Relaxed structures from a DFT study of HBr adsorbed on β-Si3N4(0001) with 6.0 NH2 and 6.0 NH per nm²

They can include metastable forms and reference structures, such as a clean host or a free molecule. Learned potentials proposed many of the starting structures, and made any amorphous part.

A slab (BrH46N69Si45), relaxed in r2SCAN+rVV10 with the first 60 atoms held:
161
Lattice="13.1581 0 0 -6.5791 11.3953 0 0 0 26" pbc="T T F"
H 10.907 0.976 5
H 6.859 1.361 5
H 1.971 1.461 5
H 4.328 4.775 5
H 0.28 5.159 5
H 8.55 5.26 5
H -2.251 8.573 5
H 6.859 8.957 5
H 1.971 9.058 5
H 4.546 1.866 5.36
H -0.657 2.727 5.36
H 9.268 3.005 5.359
H -2.033 5.664 5.36
H 5.922 6.525 5.36
H 2.689 6.803 5.359
H 4.546 9.463 5.36
H -0.657 10.323 5.36
H -3.89 10.602 5.359
N 8.772 0 6.197
Si 10.487 0.212 6.197
Si 7.731 1.379 6.197
Si 1.52 2.207 6.197
N -0.203 2.392 6.197
N 4.609 2.426 6.197
N 8.752 2.779 6.197
N 2.193 3.798 6.197
Si 3.908 4.011 6.197
Si 1.152 5.177 6.197
Si 8.099 6.006 6.197
N -1.97 6.225 6.197
N 6.376 6.191 6.197
N 2.173 6.577 6.197
N -4.386 7.597 6.197
Si -2.672 7.809 6.197
Si 7.731 8.975 6.197
Si 1.52 9.804 6.197
N -0.203 9.989 6.197
N 4.609 10.023 6.197
N -4.406 10.375 6.197
N 4.386 0 7.649
N 10.985 1.02 7.649
N 1.97 1.372 7.649
N 6.782 1.406 7.649
Si 5.059 1.591 7.649
Si -1.152 2.42 7.649
Si 9.251 3.586 7.649
N -2.193 3.799 7.649
N 4.406 4.818 7.649
N 0.203 5.205 7.649
N 8.549 5.171 7.649
Si -1.52 5.389 7.649
Si 5.427 6.218 7.649
Si 2.672 7.384 7.649
N 4.386 7.597 7.649
N -2.173 8.617 7.649
N 1.97 8.969 7.649
N 6.782 9.003 7.649
Si 5.059 9.188 7.649
Si -1.152 10.017 7.649
Si -3.908 11.183 7.649
N 8.772 0 9.131
Si 10.493 0.2 9.102
Si 7.738 1.39 9.102
Si 1.506 2.208 9.102
N -0.219 2.391 9.095
N 4.617 2.413 9.095
N 8.76 2.792 9.095
N 2.193 3.798 9.131
Si 3.914 3.999 9.102
Si 1.159 5.189 9.102
Si 8.085 6.006 9.102
N -1.962 6.212 9.095
N 6.36 6.191 9.095
N 2.18 6.591 9.095
N -4.386 7.597 9.131
Si -2.665 7.797 9.102
Si 7.738 8.987 9.103
Si 1.506 9.805 9.102
N -0.219 9.989 9.095
N 4.617 10.01 9.095
N -4.398 10.389 9.096
N 4.386 0.001 10.649
N 10.989 1.002 10.557
N 1.952 1.376 10.556
N 6.795 1.42 10.557
Si 5.075 1.588 10.556
Si -1.164 2.407 10.556
Si 9.245 3.601 10.556
N 10.964 3.797 10.647
N 4.411 4.802 10.556
N 0.215 5.218 10.556
N 8.53 5.174 10.557
Si -1.505 5.383 10.555
Si 5.416 6.207 10.557
Si 2.667 7.4 10.557
N 4.385 7.597 10.649
N -2.167 8.6 10.557
N 1.95 8.973 10.557
N 6.795 9.017 10.558
Si 5.075 9.184 10.557
Si -1.163 10.007 10.556
Si -3.912 11.199 10.557
N -0.158 2.419 11.938
N 4.562 2.453 11.938
N 8.753 2.725 11.939
N -2.021 6.245 11.936
N 6.421 6.22 11.939
N 2.173 6.523 11.938
N -0.16 10.019 11.94
N 4.56 10.048 11.938
N -4.401 10.318 11.938
Si 10.476 0.226 12.02
Si 7.723 1.363 12.02
Si 1.537 2.21 12.019
Si 3.897 4.026 12.019
Si 1.144 5.161 12.019
Si 8.115 6.007 12.019
Si -2.682 7.82 12.014
Si 7.724 8.958 12.021
Si 1.536 9.806 12.02
N 8.771 0 12.184
N 2.193 3.799 12.182
N -4.385 7.595 12.181
H 4.143 1.82 12.618
H 9.51 2.68 12.621
H -0.498 3.094 12.621
H -2.443 5.612 12.615
H 2.93 6.477 12.62
H 6.084 6.898 12.622
H 4.146 9.415 12.622
H -3.654 10.287 12.63
H -0.494 10.704 12.618
N 10.917 1.128 13.427
N 6.72 1.291 13.426
N 2.101 1.379 13.422
N 4.336 4.929 13.427
N 0.142 5.09 13.426
N 8.676 5.177 13.429
N -2.222 8.697 13.441
N 6.724 8.89 13.43
N 2.095 8.973 13.428
H -1.235 8.906 13.517
H 6.059 9.641 13.549
H 1.789 0.432 13.577
H 11.897 1.329 13.561
H 6.05 2.035 13.561
H 8.364 4.226 13.562
H 5.315 5.137 13.56
H -0.53 5.833 13.556
H 1.785 8.021 13.558
H 10.485 0.803 14.281
H 7.21 1.072 14.282
H 2.082 1.916 14.278
H 3.905 4.606 14.282
H 0.635 4.88 14.282
H 8.599 5.714 14.282
H -2.549 8.236 14.282
H 7.244 8.731 14.283
H 2.027 9.506 14.283
Br -3.6 10.266 15.946
H -4.224 10.592 17.183

A slab (BrH46N69Si45), relaxed in r2SCAN+rVV10 with the first 60 atoms held:
161
Lattice="13.1581 0 0 -6.5791 11.3953 0 0 0 26" pbc="T T F"
H 10.907 0.976 5
H 6.859 1.361 5
H 1.971 1.461 5
H 4.328 4.775 5
H 0.28 5.159 5
H 8.55 5.26 5
H -2.251 8.573 5
H 6.859 8.957 5
H 1.971 9.058 5
H 4.546 1.866 5.36
H -0.657 2.727 5.36
H 9.268 3.005 5.359
H -2.033 5.664 5.36
H 5.922 6.525 5.36
H 2.689 6.803 5.359
H 4.546 9.463 5.36
H -0.657 10.323 5.36
H -3.89 10.602 5.359
N 8.772 0 6.197
Si 10.487 0.212 6.197
Si 7.731 1.379 6.197
Si 1.52 2.207 6.197
N -0.203 2.392 6.197
N 4.609 2.426 6.197
N 8.752 2.779 6.197
N 2.193 3.798 6.197
Si 3.908 4.011 6.197
Si 1.152 5.177 6.197
Si 8.099 6.006 6.197
N -1.97 6.225 6.197
N 6.376 6.191 6.197
N 2.173 6.577 6.197
N -4.386 7.597 6.197
Si -2.672 7.809 6.197
Si 7.731 8.975 6.197
Si 1.52 9.804 6.197
N -0.203 9.989 6.197
N 4.609 10.023 6.197
N -4.406 10.375 6.197
N 4.386 0 7.649
N 10.985 1.02 7.649
N 1.97 1.372 7.649
N 6.782 1.406 7.649
Si 5.059 1.591 7.649
Si -1.152 2.42 7.649
Si 9.251 3.586 7.649
N -2.193 3.799 7.649
N 4.406 4.818 7.649
N 0.203 5.205 7.649
N 8.549 5.171 7.649
Si -1.52 5.389 7.649
Si 5.427 6.218 7.649
Si 2.672 7.384 7.649
N 4.386 7.597 7.649
N -2.173 8.617 7.649
N 1.97 8.969 7.649
N 6.782 9.003 7.649
Si 5.059 9.188 7.649
Si -1.152 10.017 7.649
Si -3.908 11.183 7.649
N 8.772 0 9.131
Si 10.493 0.2 9.102
Si 7.738 1.391 9.102
Si 1.506 2.208 9.101
N -0.219 2.392 9.095
N 4.617 2.413 9.095
N 8.76 2.792 9.095
N 2.193 3.799 9.131
Si 3.914 3.999 9.103
Si 1.159 5.189 9.102
Si 8.085 6.007 9.102
N -1.962 6.212 9.095
N 6.36 6.19 9.095
N 2.181 6.59 9.095
N -4.386 7.597 9.131
Si -2.665 7.797 9.102
Si 7.738 8.987 9.102
Si 1.506 9.805 9.102
N -0.219 9.989 9.095
N 4.617 10.01 9.095
N -4.399 10.389 9.095
N 4.386 -0.001 10.65
N 10.99 1.003 10.556
N 1.953 1.376 10.556
N 6.795 1.42 10.556
Si 5.076 1.586 10.557
Si -1.164 2.409 10.556
Si 9.246 3.603 10.556
N -2.193 3.799 10.649
N 4.411 4.801 10.557
N 0.216 5.218 10.557
N 8.531 5.176 10.556
Si -1.504 5.386 10.557
Si 5.416 6.207 10.557
Si 2.667 7.4 10.557
N 4.386 7.597 10.649
N -2.168 8.599 10.556
N 1.952 8.973 10.556
N 6.794 9.017 10.557
Si 5.075 9.184 10.557
Si -1.163 10.004 10.557
Si -3.912 11.198 10.556
N -0.158 2.422 11.938
N 4.56 2.452 11.938
N 8.753 2.726 11.938
N 6.421 6.218 11.939
N -2.016 6.252 11.939
N 2.175 6.523 11.939
N -0.157 10.017 11.938
N 4.562 10.05 11.938
N -4.407 10.324 11.939
Si 10.476 0.228 12.019
Si 7.724 1.364 12.02
Si 1.537 2.211 12.015
Si 3.897 4.025 12.021
Si 1.144 5.162 12.02
Si 8.116 6.008 12.02
Si -2.682 7.824 12.021
Si 7.723 8.96 12.019
Si 1.537 9.806 12.019
N 8.772 0 12.183
N 2.192 3.798 12.184
N -4.386 7.598 12.183
H 4.155 1.819 12.626
H 9.507 2.685 12.622
H -0.496 3.102 12.618
H -2.431 5.619 12.622
H 2.93 6.48 12.622
H 6.082 6.894 12.622
H 4.145 9.417 12.62
H -3.648 10.275 12.619
H -0.496 10.697 12.618
N 10.916 1.13 13.427
N 6.722 1.292 13.422
N 2.081 1.371 13.433
N 4.338 4.923 13.431
N 0.144 5.092 13.428
N 8.678 5.176 13.428
N -2.247 8.732 13.422
N 6.722 8.891 13.428
N 2.099 8.974 13.427
H 1.735 0.426 13.543
H 11.895 1.336 13.561
H 6.053 2.031 13.577
H 8.361 4.227 13.565
H 5.319 5.126 13.56
H -0.523 5.838 13.561
H 1.784 8.024 13.562
H -1.275 8.957 13.571
H 6.054 9.637 13.559
H 10.482 0.81 14.282
H 7.188 1.026 14.278
H 1.942 1.904 14.281
H 3.916 4.585 14.285
H 0.643 4.885 14.282
H 8.619 5.714 14.281
H -2.709 8.466 14.279
H 7.22 8.686 14.283
H 2.034 9.51 14.281
Br 4.048 0.334 15.812
H 4.539 0.035 17.114
